Relaxed structures from a DFT study of these cases:
- MoCl5 adsorbed on a full inhibitor layer of hexafluoroacetylacetone (enol) (bound by Hhfac → C5HO2F6* + ½ H2; 2.8 per nm²) on bare TiN(100)
- the reaction MoCl5 → MoCl4* + Cl* at a full inhibitor layer of hexafluoroacetylacetone (enol) (bound by Hhfac → C5HO2F6* + ½ H2; 2.8 per nm²) on bare TiN(100)
- the reaction [C5HF6O2]* + MoCl5 → Cl* + [C5HF6O2]MoCl4* at a full inhibitor layer of hexafluoroacetylacetone (enol) (bound by Hhfac → C5HO2F6* + ½ H2; 2.8 per nm²) on bare TiN(100)
- MoCl5 adsorbed on a full inhibitor layer of hexafluoroacetylacetone (enol) (bound by Hhfac → C5HO2F6* + ½ H2; 2.8 per nm²), less one molecule per cell, on bare TiN(100)

They can include metastable forms and reference structures, such as a clean host or a free molecule. Learned potentials proposed many of the starting structures, and made any amorphous part.

A slab (C20Cl5F24H4MoN80O8Ti80, net moment 0.9 μB), relaxed in r2SCAN+rVV10 with the first 80 atoms held:
222
Lattice="13.3585 0 0 0 13.3585 0 0 0 25" pbc="T T F"
N 0 0 6
N 6.679 0 6
Ti 4.676 0.668 6
Ti 11.355 0.668 6
N 2.672 1.336 6
N 9.351 1.336 6
Ti 0.668 2.004 6
Ti 7.347 2.004 6
N 5.343 2.672 6
N 12.023 2.672 6
Ti 3.34 3.34 6
Ti 10.019 3.34 6
N 1.336 4.008 6
N 8.015 4.008 6
Ti 6.011 4.676 6
Ti 12.691 4.676 6
N 4.008 5.343 6
N 10.687 5.343 6
Ti 2.004 6.011 6
Ti 8.683 6.011 6
N 0 6.679 6
N 6.679 6.679 6
Ti 4.676 7.347 6
Ti 11.355 7.347 6
N 2.672 8.015 6
N 9.351 8.015 6
Ti 0.668 8.683 6
Ti 7.347 8.683 6
N 5.343 9.351 6
N 12.023 9.351 6
Ti 3.34 10.019 6
Ti 10.019 10.019 6
N 1.336 10.687 6
N 8.015 10.687 6
Ti 6.011 11.355 6
Ti 12.691 11.355 6
N 4.008 12.023 6
N 10.687 12.023 6
Ti 2.004 12.691 6
Ti 8.683 12.691 6
Ti 0 0 8.112
Ti 6.679 0 8.112
N 4.676 0.668 8.112
N 11.355 0.668 8.112
Ti 2.672 1.336 8.112
Ti 9.351 1.336 8.112
N 0.668 2.004 8.112
N 7.347 2.004 8.112
Ti 5.343 2.672 8.112
Ti 12.023 2.672 8.112
N 3.34 3.34 8.112
N 10.019 3.34 8.112
Ti 1.336 4.008 8.112
Ti 8.015 4.008 8.112
N 6.011 4.676 8.112
N 12.691 4.676 8.112
Ti 4.008 5.343 8.112
Ti 10.687 5.343 8.112
N 2.004 6.011 8.112
N 8.683 6.011 8.112
Ti 0 6.679 8.112
Ti 6.679 6.679 8.112
N 4.676 7.347 8.112
N 11.355 7.347 8.112
Ti 2.672 8.015 8.112
Ti 9.351 8.015 8.112
N 0.668 8.683 8.112
N 7.347 8.683 8.112
Ti 5.343 9.351 8.112
Ti 12.023 9.351 8.112
N 3.34 10.019 8.112
N 10.019 10.019 8.112
Ti 1.336 10.687 8.112
Ti 8.015 10.687 8.112
N 6.011 11.355 8.112
N 12.691 11.355 8.112
Ti 4.008 12.023 8.112
Ti 10.687 12.023 8.112
N 2.004 12.691 8.112
N 8.683 12.691 8.112
N 0.003 0 10.239
Ti 4.653 0.666 10.233
Ti 11.336 0.686 10.199
N 9.344 1.331 10.241
Ti 0.7 2.014 10.213
Ti 7.358 2.031 10.22
N 12.024 2.672 10.239
Ti 9.993 3.33 10.217
Ti 6.011 4.649 10.22
Ti 12.702 4.665 10.217
N 10.691 5.343 10.24
Ti 2.025 6.005 10.223
Ti 8.683 6.006 10.226
N 0.001 6.684 10.244
N 6.673 6.679 10.249
Ti 4.64 7.364 10.234
Ti 11.335 7.375 10.21
Ti 0.708 8.689 10.234
Ti 7.363 8.703 10.216
N 5.338 9.345 10.248
N 12.027 9.353 10.249
Ti 3.33 10.026 10.246
Ti 9.994 10.006 10.221
Ti 5.982 11.335 10.225
Ti 12.699 11.336 10.224
N 10.687 12.018 10.237
Ti 2.039 12.665 10.226
Ti 8.676 12.677 10.22
N 2.673 1.335 10.254
N 5.34 2.663 10.265
N 1.343 4.013 10.264
N 8.017 4.016 10.267
N 4.016 5.341 10.258
N 2.669 8.018 10.285
N 9.347 8.013 10.259
N 1.335 10.689 10.26
N 8.005 10.692 10.262
N 4.012 12.018 10.282
N 6.671 13.357 10.25
Ti 3.342 3.344 10.361
Ti 12.021 2.66 12.24
Ti 10.689 5.356 12.223
Ti 6.701 6.674 12.236
Ti 13.353 6.672 12.226
Ti 10.681 12.031 12.219
Ti 6.686 13.351 12.233
Ti 13.34 13.354 12.218
N 4.678 0.642 12.315
N 11.363 0.659 12.292
N 0.645 2.002 12.293
N 7.365 1.987 12.273
N 10.043 3.353 12.306
N 6.042 4.671 12.284
N 12.662 4.686 12.321
N 2.001 6.027 12.312
N 8.689 6.024 12.337
N 4.682 7.344 12.277
N 11.365 7.337 12.311
N 0.65 8.68 12.326
N 7.351 8.662 12.278
Ti 12.036 9.346 12.266
N 3.327 10.018 12.31
N 10.034 10.042 12.3
N 6.008 11.362 12.301
N 12.661 11.371 12.333
N 1.992 12.69 12.282
N 8.683 12.691 12.317
Ti 2.659 1.3 12.382
Ti 9.332 1.323 12.364
Ti 5.385 2.664 12.407
N 3.343 3.339 12.401
Ti 1.298 4.018 12.405
Ti 4.022 5.378 12.389
Ti 9.338 8.015 12.432
Ti 5.321 9.325 12.375
Ti 1.337 10.716 12.408
Ti 7.993 10.677 12.448
Ti 8.049 4.015 12.464
Ti 2.616 8.028 12.536
Ti 4.044 12.005 12.59
O 9.339 1.495 14.294
O 9.41 8.28 14.328
O 5.328 9.271 14.257
O 1.272 10.854 14.332
O 8.157 4.118 14.447
O 8.001 10.757 14.364
O 2.385 8.054 14.539
O 4.186 11.9 14.548
Mo 3.389 3.335 14.589
Cl 2.415 1.148 14.727
Cl 4.391 5.526 14.713
F 12.273 8.807 14.676
F 12.256 1.921 14.767
Cl 5.637 2.447 14.756
Cl 1.11 4.19 14.78
F 11.279 0.011 15.149
C 9.975 1.965 15.284
F 6.677 7.396 15.25
C 10.006 8.86 15.305
F 11.405 6.95 15.424
C 11.297 1.283 15.549
C 5.425 9.354 15.508
C 8.598 10.859 15.494
C 8.649 3.987 15.61
C 11.352 8.267 15.615
C 1.185 10.652 15.574
C 2.037 8.333 15.734
F 7.376 12.874 15.688
C 4.434 11.587 15.772
F 0.381 12.87 15.841
C 9.615 3.069 16.029
C 9.608 10.021 15.954
F 12.357 11.235 16.146
C 6.116 8.181 16.187
C 1.612 9.544 16.273
C 4.985 10.416 16.271
C 0.286 11.632 16.326
F 8.739 6.219 16.366
F 0.587 6.64 16.423
C 8.164 12.03 16.369
F 4.714 0.446 16.54
C 8.197 5.015 16.646
F 6.871 5.137 16.65
F 2.691 6.204 16.686
C 1.798 7.17 16.724
F 11.722 1.348 16.798
F 11.839 8.558 16.807
C 4.143 12.645 16.847
F 9.225 12.73 16.82
Cl 3.405 3.3 16.939
F 5.256 7.449 16.907
H 10.13 10.306 16.857
H 10.102 3.234 16.978
F 7.085 8.585 17.022
F 2.821 12.839 16.998
H 1.412 9.554 17.332
H 5.13 10.349 17.337
F 7.489 11.625 17.459
F 0.5 11.665 17.64
F 8.586 4.689 17.885
F 1.731 7.592 17.998
F 4.609 12.28 18.053

A slab (C20Cl5F24H4MoN80O8Ti80, net moment 0.8 μB), relaxed in r2SCAN+rVV10 with the first 80 atoms held:
222
Lattice="13.3585 0 0 0 13.3585 0 0 0 25" pbc="T T F"
N 0 0 6
N 6.679 0 6
Ti 4.676 0.668 6
Ti 11.355 0.668 6
N 2.672 1.336 6
N 9.351 1.336 6
Ti 0.668 2.004 6
Ti 7.347 2.004 6
N 5.343 2.672 6
N 12.023 2.672 6
Ti 3.34 3.34 6
Ti 10.019 3.34 6
N 1.336 4.008 6
N 8.015 4.008 6
Ti 6.011 4.676 6
Ti 12.691 4.676 6
N 4.008 5.343 6
N 10.687 5.343 6
Ti 2.004 6.011 6
Ti 8.683 6.011 6
N 0 6.679 6
N 6.679 6.679 6
Ti 4.676 7.347 6
Ti 11.355 7.347 6
N 2.672 8.015 6
N 9.351 8.015 6
Ti 0.668 8.683 6
Ti 7.347 8.683 6
N 5.343 9.351 6
N 12.023 9.351 6
Ti 3.34 10.019 6
Ti 10.019 10.019 6
N 1.336 10.687 6
N 8.015 10.687 6
Ti 6.011 11.355 6
Ti 12.691 11.355 6
N 4.008 12.023 6
N 10.687 12.023 6
Ti 2.004 12.691 6
Ti 8.683 12.691 6
Ti 0 0 8.112
Ti 6.679 0 8.112
N 4.676 0.668 8.112
N 11.355 0.668 8.112
Ti 2.672 1.336 8.112
Ti 9.351 1.336 8.112
N 0.668 2.004 8.112
N 7.347 2.004 8.112
Ti 5.343 2.672 8.112
Ti 12.023 2.672 8.112
N 3.34 3.34 8.112
N 10.019 3.34 8.112
Ti 1.336 4.008 8.112
Ti 8.015 4.008 8.112
N 6.011 4.676 8.112
N 12.691 4.676 8.112
Ti 4.008 5.343 8.112
Ti 10.687 5.343 8.112
N 2.004 6.011 8.112
N 8.683 6.011 8.112
Ti 0 6.679 8.112
Ti 6.679 6.679 8.112
N 4.676 7.347 8.112
N 11.355 7.347 8.112
Ti 2.672 8.015 8.112
Ti 9.351 8.015 8.112
N 0.668 8.683 8.112
N 7.347 8.683 8.112
Ti 5.343 9.351 8.112
Ti 12.023 9.351 8.112
N 3.34 10.019 8.112
N 10.019 10.019 8.112
Ti 1.336 10.687 8.112
Ti 8.015 10.687 8.112
N 6.011 11.355 8.112
N 12.691 11.355 8.112
Ti 4.008 12.023 8.112
Ti 10.687 12.023 8.112
N 2.004 12.691 8.112
N 8.683 12.691 8.112
N 0.003 0 10.239
Ti 4.653 0.666 10.233
Ti 11.337 0.686 10.199
N 9.344 1.331 10.242
Ti 0.7 2.014 10.213
Ti 7.358 2.031 10.22
N 12.024 2.672 10.239
Ti 9.993 3.33 10.217
Ti 6.011 4.649 10.22
Ti 12.702 4.665 10.217
N 10.691 5.344 10.24
Ti 2.025 6.005 10.223
Ti 8.683 6.006 10.227
N 0.002 6.684 10.244
N 6.673 6.679 10.249
Ti 4.64 7.364 10.235
Ti 11.336 7.375 10.21
Ti 0.708 8.689 10.234
Ti 7.364 8.703 10.216
N 5.338 9.345 10.248
N 12.027 9.353 10.249
Ti 3.33 10.027 10.246
Ti 9.994 10.006 10.221
Ti 5.982 11.335 10.225
Ti 12.699 11.336 10.224
N 10.687 12.018 10.238
Ti 2.039 12.666 10.226
Ti 8.676 12.677 10.22
N 6.671 13.357 10.25
N 2.673 1.335 10.254
N 5.341 2.663 10.265
N 1.343 4.013 10.263
N 8.016 4.016 10.267
N 4.016 5.342 10.258
N 2.669 8.018 10.285
N 9.347 8.013 10.259
N 1.335 10.689 10.26
N 8.005 10.692 10.261
N 4.012 12.018 10.282
Ti 3.343 3.345 10.36
Ti 12.021 2.66 12.24
Ti 10.689 5.356 12.223
Ti 6.701 6.674 12.236
Ti 13.353 6.672 12.226
Ti 10.681 12.031 12.22
Ti 6.686 13.35 12.233
Ti 13.341 13.354 12.218
N 4.678 0.642 12.315
N 11.363 0.659 12.293
N 0.645 2.002 12.293
N 7.365 1.987 12.274
N 10.043 3.353 12.306
N 6.041 4.671 12.285
N 12.662 4.686 12.32
N 2.001 6.027 12.312
N 8.689 6.024 12.337
N 4.683 7.343 12.278
N 11.365 7.337 12.311
N 0.65 8.681 12.326
N 7.352 8.662 12.278
Ti 12.036 9.347 12.265
N 3.327 10.019 12.31
N 10.034 10.042 12.299
N 6.007 11.362 12.3
N 12.661 11.372 12.333
N 1.993 12.69 12.282
N 8.683 12.691 12.317
Ti 2.659 1.3 12.383
Ti 9.332 1.323 12.365
Ti 5.385 2.664 12.407
N 3.343 3.339 12.398
Ti 1.298 4.018 12.405
Ti 4.022 5.378 12.388
Ti 9.338 8.015 12.43
Ti 5.321 9.326 12.375
Ti 1.337 10.716 12.409
Ti 7.993 10.677 12.446
Ti 8.049 4.015 12.463
Ti 2.617 8.028 12.536
Ti 4.044 12.005 12.588
O 9.342 1.496 14.294
O 9.409 8.279 14.328
O 5.329 9.269 14.256
O 1.271 10.856 14.333
O 8.157 4.117 14.447
O 7.997 10.756 14.361
O 2.388 8.054 14.538
O 4.188 11.899 14.547
Mo 3.386 3.331 14.584
Cl 2.412 1.145 14.728
Cl 4.388 5.522 14.712
F 12.275 8.804 14.68
F 12.259 1.922 14.77
Cl 5.635 2.447 14.756
Cl 1.11 4.188 14.779
F 11.282 0.011 15.148
F 6.675 7.392 15.248
C 9.977 1.966 15.284
C 10.006 8.862 15.303
F 11.402 6.951 15.428
C 11.299 1.284 15.55
C 5.426 9.352 15.507
C 8.599 10.862 15.489
C 8.649 3.986 15.61
C 11.351 8.267 15.616
C 1.187 10.652 15.575
C 2.039 8.332 15.734
F 7.371 12.874 15.684
C 4.437 11.586 15.77
F 0.384 12.871 15.849
C 9.611 10.027 15.948
C 9.616 3.069 16.029
C 6.113 8.177 16.185
F 12.36 11.234 16.151
C 1.615 9.543 16.273
C 4.987 10.414 16.27
C 0.289 11.631 16.331
F 8.739 6.217 16.369
F 0.585 6.641 16.42
C 8.164 12.032 16.364
F 4.715 0.446 16.537
C 8.196 5.013 16.647
F 6.87 5.136 16.649
F 2.688 6.202 16.685
C 1.798 7.169 16.722
F 11.722 1.347 16.8
F 11.835 8.559 16.809
H 10.134 10.313 16.85
C 4.148 12.644 16.846
F 9.224 12.737 16.811
Cl 3.402 3.294 16.936
F 5.251 7.445 16.903
H 10.103 3.234 16.979
F 7.082 8.577 17.023
F 2.825 12.835 17.001
H 1.416 9.553 17.332
H 5.132 10.347 17.336
F 7.492 11.628 17.455
F 0.504 11.661 17.644
F 8.583 4.685 17.886
F 1.73 7.591 17.997
F 4.618 12.28 18.051

A slab (C20Cl5F24H4MoN80O8Ti80, net moment 0.9 μB), relaxed in r2SCAN+rVV10 with the first 80 atoms held:
222
Lattice="13.3585 0 0 0 13.3585 0 0 0 25" pbc="T T F"
N 0 0 6
N 6.679 0 6
Ti 4.676 0.668 6
Ti 11.355 0.668 6
N 2.672 1.336 6
N 9.351 1.336 6
Ti 0.668 2.004 6
Ti 7.347 2.004 6
N 5.343 2.672 6
N 12.023 2.672 6
Ti 3.34 3.34 6
Ti 10.019 3.34 6
N 1.336 4.008 6
N 8.015 4.008 6
Ti 6.011 4.676 6
Ti 12.691 4.676 6
N 4.008 5.343 6
N 10.687 5.343 6
Ti 2.004 6.011 6
Ti 8.683 6.011 6
N 0 6.679 6
N 6.679 6.679 6
Ti 4.676 7.347 6
Ti 11.355 7.347 6
N 2.672 8.015 6
N 9.351 8.015 6
Ti 0.668 8.683 6
Ti 7.347 8.683 6
N 5.343 9.351 6
N 12.023 9.351 6
Ti 3.34 10.019 6
Ti 10.019 10.019 6
N 1.336 10.687 6
N 8.015 10.687 6
Ti 6.011 11.355 6
Ti 12.691 11.355 6
N 4.008 12.023 6
N 10.687 12.023 6
Ti 2.004 12.691 6
Ti 8.683 12.691 6
Ti 0 0 8.112
Ti 6.679 0 8.112
N 4.676 0.668 8.112
N 11.355 0.668 8.112
Ti 2.672 1.336 8.112
Ti 9.351 1.336 8.112
N 0.668 2.004 8.112
N 7.347 2.004 8.112
Ti 5.343 2.672 8.112
Ti 12.023 2.672 8.112
N 3.34 3.34 8.112
N 10.019 3.34 8.112
Ti 1.336 4.008 8.112
Ti 8.015 4.008 8.112
N 6.011 4.676 8.112
N 12.691 4.676 8.112
Ti 4.008 5.343 8.112
Ti 10.687 5.343 8.112
N 2.004 6.011 8.112
N 8.683 6.011 8.112
Ti 0 6.679 8.112
Ti 6.679 6.679 8.112
N 4.676 7.347 8.112
N 11.355 7.347 8.112
Ti 2.672 8.015 8.112
Ti 9.351 8.015 8.112
N 0.668 8.683 8.112
N 7.347 8.683 8.112
Ti 5.343 9.351 8.112
Ti 12.023 9.351 8.112
N 3.34 10.019 8.112
N 10.019 10.019 8.112
Ti 1.336 10.687 8.112
Ti 8.015 10.687 8.112
N 6.011 11.355 8.112
N 12.691 11.355 8.112
Ti 4.008 12.023 8.112
Ti 10.687 12.023 8.112
N 2.004 12.691 8.112
N 8.683 12.691 8.112
N 0.003 0 10.239
Ti 4.653 0.666 10.233
Ti 11.336 0.686 10.2
N 9.344 1.331 10.242
Ti 0.7 2.014 10.213
Ti 7.359 2.031 10.22
N 12.024 2.672 10.239
Ti 9.993 3.33 10.218
Ti 6.011 4.65 10.22
Ti 12.702 4.664 10.217
N 10.691 5.343 10.24
Ti 2.025 6.005 10.223
Ti 8.683 6.006 10.226
N 0.001 6.684 10.245
N 6.673 6.68 10.249
Ti 4.64 7.365 10.234
Ti 11.336 7.375 10.21
Ti 0.708 8.689 10.233
Ti 7.363 8.703 10.215
N 5.338 9.345 10.248
N 12.027 9.353 10.249
Ti 3.33 10.027 10.246
Ti 9.993 10.006 10.221
Ti 5.982 11.335 10.225
Ti 12.699 11.336 10.224
N 10.687 12.018 10.238
Ti 2.039 12.666 10.226
Ti 8.676 12.677 10.22
N 6.671 13.357 10.25
N 2.674 1.335 10.254
N 5.341 2.663 10.265
N 1.343 4.013 10.263
N 8.017 4.016 10.266
N 4.016 5.342 10.258
N 2.669 8.018 10.285
N 9.347 8.012 10.259
N 1.335 10.689 10.26
N 8.005 10.692 10.261
N 4.012 12.018 10.282
Ti 3.343 3.345 10.36
Ti 12.021 2.66 12.242
Ti 10.689 5.356 12.223
Ti 6.701 6.673 12.235
Ti 13.353 6.672 12.226
Ti 10.681 12.031 12.22
Ti 6.686 13.351 12.233
Ti 13.34 13.353 12.217
N 4.678 0.642 12.315
N 11.363 0.658 12.292
N 0.645 2.002 12.293
N 7.366 1.987 12.273
N 10.043 3.353 12.306
N 6.042 4.671 12.284
N 12.662 4.686 12.322
N 2.001 6.027 12.312
N 8.689 6.024 12.337
N 4.683 7.344 12.278
N 11.365 7.337 12.31
N 0.65 8.68 12.326
N 7.352 8.662 12.277
Ti 12.036 9.347 12.265
N 3.327 10.019 12.309
N 10.034 10.042 12.299
N 6.007 11.362 12.3
N 12.661 11.371 12.334
N 1.992 12.691 12.283
N 8.682 12.691 12.317
Ti 2.659 1.3 12.381
Ti 9.332 1.324 12.365
Ti 5.385 2.664 12.405
N 3.343 3.34 12.402
Ti 1.297 4.018 12.403
Ti 4.022 5.379 12.387
Ti 9.338 8.015 12.432
Ti 5.321 9.325 12.374
Ti 1.338 10.715 12.408
Ti 7.992 10.677 12.446
Ti 8.049 4.015 12.465
Ti 2.616 8.028 12.536
Ti 4.044 12.005 12.587
O 9.341 1.498 14.294
O 9.411 8.278 14.328
O 5.328 9.27 14.256
O 1.272 10.852 14.332
O 8.154 4.12 14.447
O 7.999 10.756 14.361
O 2.388 8.054 14.539
O 4.187 11.9 14.548
Mo 3.391 3.333 14.592
Cl 2.414 1.148 14.729
Cl 4.393 5.524 14.711
F 12.278 8.801 14.679
F 12.256 1.94 14.753
Cl 5.638 2.444 14.755
Cl 1.113 4.193 14.779
F 11.293 0.025 15.148
C 9.978 1.972 15.283
F 6.681 7.397 15.251
C 10.01 8.863 15.304
F 11.403 6.95 15.432
C 11.304 1.299 15.543
C 5.427 9.355 15.508
C 8.602 10.863 15.488
C 8.645 3.988 15.611
C 11.353 8.268 15.617
C 1.186 10.651 15.574
C 2.04 8.332 15.734
F 7.371 12.873 15.683
C 4.437 11.588 15.77
F 0.388 12.87 15.845
C 9.614 10.028 15.947
C 9.613 3.074 16.028
F 12.358 11.238 16.141
C 6.117 8.181 16.187
C 1.614 9.543 16.273
C 4.989 10.417 16.27
C 0.288 11.631 16.326
F 8.734 6.216 16.379
F 0.588 6.645 16.434
C 8.167 12.033 16.362
F 4.713 0.447 16.539
C 8.188 5.011 16.649
F 6.863 5.136 16.647
F 2.692 6.201 16.681
C 1.804 7.17 16.726
F 11.737 1.372 16.789
F 11.838 8.562 16.809
H 10.138 10.316 16.848
C 4.146 12.645 16.847
F 9.227 12.741 16.805
Cl 3.408 3.299 16.943
F 5.254 7.448 16.903
H 10.101 3.24 16.978
F 7.083 8.584 17.025
F 2.823 12.836 17
H 1.414 9.553 17.332
H 5.136 10.351 17.336
F 7.5 11.63 17.456
F 0.498 11.66 17.64
F 8.57 4.678 17.889
F 1.748 7.593 18
F 4.615 12.281 18.052

A slab (C20F24H4N80O8Ti80, net moment 1.2 μB), relaxed in r2SCAN+rVV10 with the first 80 atoms held:
216
Lattice="13.3585 0 0 0 13.3585 0 0 0 25" pbc="T T F"
N 0 0 6
N 6.679 0 6
Ti 4.676 0.668 6
Ti 11.355 0.668 6
N 2.672 1.336 6
N 9.351 1.336 6
Ti 0.668 2.004 6
Ti 7.347 2.004 6
N 5.343 2.672 6
N 12.023 2.672 6
Ti 3.34 3.34 6
Ti 10.019 3.34 6
N 1.336 4.008 6
N 8.015 4.008 6
Ti 6.011 4.676 6
Ti 12.691 4.676 6
N 4.008 5.343 6
N 10.687 5.343 6
Ti 2.004 6.011 6
Ti 8.683 6.011 6
N 0 6.679 6
N 6.679 6.679 6
Ti 4.676 7.347 6
Ti 11.355 7.347 6
N 2.672 8.015 6
N 9.351 8.015 6
Ti 0.668 8.683 6
Ti 7.347 8.683 6
N 5.343 9.351 6
N 12.023 9.351 6
Ti 3.34 10.019 6
Ti 10.019 10.019 6
N 1.336 10.687 6
N 8.015 10.687 6
Ti 6.011 11.355 6
Ti 12.691 11.355 6
N 4.008 12.023 6
N 10.687 12.023 6
Ti 2.004 12.691 6
Ti 8.683 12.691 6
Ti 0 0 8.112
Ti 6.679 0 8.112
N 4.676 0.668 8.112
N 11.355 0.668 8.112
Ti 2.672 1.336 8.112
Ti 9.351 1.336 8.112
N 0.668 2.004 8.112
N 7.347 2.004 8.112
Ti 5.343 2.672 8.112
Ti 12.023 2.672 8.112
N 3.34 3.34 8.112
N 10.019 3.34 8.112
Ti 1.336 4.008 8.112
Ti 8.015 4.008 8.112
N 6.011 4.676 8.112
N 12.691 4.676 8.112
Ti 4.008 5.343 8.112
Ti 10.687 5.343 8.112
N 2.004 6.011 8.112
N 8.683 6.011 8.112
Ti 0 6.679 8.112
Ti 6.679 6.679 8.112
N 4.676 7.347 8.112
N 11.355 7.347 8.112
Ti 2.672 8.015 8.112
Ti 9.351 8.015 8.112
N 0.668 8.683 8.112
N 7.347 8.683 8.112
Ti 5.343 9.351 8.112
Ti 12.023 9.351 8.112
N 3.34 10.019 8.112
N 10.019 10.019 8.112
Ti 1.336 10.687 8.112
Ti 8.015 10.687 8.112
N 6.011 11.355 8.112
N 12.691 11.355 8.112
Ti 4.008 12.023 8.112
Ti 10.687 12.023 8.112
N 2.004 12.691 8.112
N 8.683 12.691 8.112
N 6.677 -0.001 10.248
Ti 4.674 0.653 10.214
Ti 11.332 0.692 10.211
N 2.671 1.33 10.238
Ti 0.666 1.999 10.219
Ti 7.375 2.025 10.215
N 5.347 2.668 10.242
N 12.016 2.672 10.246
Ti 3.335 3.344 10.22
Ti 9.993 3.327 10.232
N 1.335 4.009 10.237
Ti 6.035 4.668 10.215
Ti 12.687 4.658 10.234
N 4.016 5.349 10.243
N 10.687 5.34 10.248
Ti 2.008 6.021 10.211
Ti 8.687 6.007 10.232
N 13.354 6.682 10.243
Ti 4.66 7.377 10.226
Ti 11.337 7.369 10.217
Ti 0.7 8.695 10.222
Ti 7.359 8.697 10.226
Ti 3.336 10.024 10.233
Ti 9.989 10.003 10.221
Ti 6.001 11.323 10.224
Ti 12.702 11.34 10.228
N 10.687 12.018 10.245
Ti 2.02 12.662 10.216
Ti 8.676 12.684 10.228
N 13.356 13.354 10.242
N 9.348 1.332 10.265
N 8.018 4.015 10.271
N 6.675 6.685 10.25
N 2.674 8.017 10.263
N 9.346 8.011 10.269
N 5.341 9.347 10.269
N 12.025 9.352 10.252
N 1.338 10.688 10.264
N 8.01 10.691 10.267
N 4.012 12.019 10.262
Ti 6.683 0.005 12.233
Ti 2.673 1.343 12.229
Ti 5.334 2.679 12.228
Ti 1.334 4 12.233
Ti 3.997 5.341 12.231
Ti 10.692 5.345 12.239
Ti 0.007 6.658 12.226
Ti 6.679 6.67 12.239
Ti 10.683 12.028 12.225
Ti 0.004 13.351 12.23
N 4.678 0.693 12.327
N 11.369 0.653 12.308
N 7.328 1.989 12.321
Ti 12.043 2.663 12.279
N 10.034 3.359 12.314
N 5.994 4.678 12.34
N 2 5.99 12.332
N 8.685 6.018 12.34
N 4.687 7.318 12.328
N 11.367 7.334 12.316
N 0.653 8.669 12.291
N 7.343 8.664 12.308
Ti 12.041 9.344 12.266
N 3.336 10.022 12.271
N 10.035 10.037 12.301
N 6.017 11.367 12.288
N 12.671 11.364 12.35
N 1.987 12.72 12.314
N 8.685 12.695 12.325
Ti 9.342 1.333 12.439
N 0.678 1.997 12.352
N 3.339 3.34 12.379
N 12.694 4.677 12.385
Ti 2.666 8.009 12.439
Ti 1.347 10.691 12.442
Ti 4.005 12.04 12.43
Ti 8.002 3.996 12.492
Ti 9.34 8.012 12.459
Ti 5.317 9.351 12.455
Ti 7.985 10.676 12.467
O 9.463 1.537 14.33
O 2.547 8.053 14.342
O 9.444 8.266 14.346
O 1.376 10.643 14.347
O 4.077 12.066 14.33
O 7.992 3.998 14.396
O 5.24 9.46 14.353
O 8.021 10.744 14.369
F 12.282 2.355 14.613
F 12.338 8.845 14.65
F 11.649 0.381 15.314
C 10.044 2.125 15.318
C 10.073 8.873 15.295
F 11.496 6.974 15.403
C 8.7 10.904 15.453
F 7.645 13.009 15.548
C 11.444 1.67 15.561
C 8.512 4.014 15.578
C 2.211 8.122 15.571
C 11.422 8.292 15.59
C 5.16 9.667 15.606
C 1.373 10.428 15.602
C 4.31 11.972 15.58
F 0.758 12.701 15.749
F 1.061 6.101 15.824
F 5.614 7.368 15.766
F 3.066 0.605 15.93
F 3.219 5.994 15.904
F 8.138 6.303 15.92
C 9.724 10.077 15.895
F 5.214 0.748 15.986
C 9.555 3.218 16.023
C 2.177 6.764 16.249
C 1.729 9.242 16.236
C 4.767 10.842 16.241
C 8.311 12.109 16.287
C 4.175 13.301 16.309
C 0.759 11.547 16.429
C 7.937 5.087 16.469
C 5.65 8.51 16.462
F 6.609 4.93 16.616
F 11.954 1.979 16.739
F 12.825 11.275 16.733
F 11.924 8.585 16.778
H 10.298 10.398 16.754
F 9.389 12.723 16.814
F 6.921 8.706 16.865
H 10.026 3.477 16.961
H 1.574 9.17 17.304
H 4.844 10.879 17.318
F 7.513 11.78 17.325
F 2.12 6.828 17.579
F 4.908 8.345 17.572
F 1.399 11.741 17.591
F 4.156 13.175 17.637
F 8.486 5.101 17.691
